Relaxed point defects in WTi2Os3 (P-3m1)

Each is one defect in a periodic cell, named by the atoms that it adds and removes. Nearby atoms may have rearranged, and its site needn't be the most stable one. Unless it was free, the lattice is the bulk crystal's, which may come from another functional.

One interstitial H atom (HOs18Ti12W6), relaxed in r2SCAN with the lattice free:
37
Lattice="-6.4731 -3.8625 -0.0889 6.4731 -3.8625 -0.089 0 0.2526 10.7392" pbc="T T T"
W -2.01 -3.918 -0.077
W 6.314 -3.918 -0.077
W 2.152 -3.925 -0.012
Os -4.321 -2.741 0.643
Os -2.138 -6.282 0.892
Os -0.031 -2.42 0.981
Ti 0.131 -4.982 1.568
Ti 4.174 -4.982 1.568
H 2.152 -5.079 1.655
Ti -4.321 -5.038 1.679
Os -0.009 -7.579 2.542
Os -2.16 -3.717 2.631
Os 2.152 -3.537 2.753
Ti 2.152 -6.278 3.336
Ti -2.108 -6.266 3.445
Ti -0.061 -2.403 3.534
Os -4.321 -4.991 4.417
Os 0.012 -5.003 4.386
Os 4.293 -5.003 4.386
W -2.17 -3.74 5.283
W 2.152 -3.734 5.315
W 0.001 0.122 5.372
Os -4.321 -2.469 6.163
Os 0.004 -2.473 6.213
Os 4.3 -2.473 6.213
Ti -0.032 -5.071 7.055
Ti -2.137 -1.209 7.144
Ti 2.152 -1.211 7.212
Os -2.152 -3.809 7.935
Os 2.152 -3.837 7.934
Os -0.016 0.054 8.024
Ti -4.321 -2.502 8.828
Ti 0.088 -2.558 9.014
Ti 4.216 -2.558 9.014
Os -0.006 -5.145 9.593
Os -2.162 -1.282 9.682
Os 2.152 -1.098 9.848
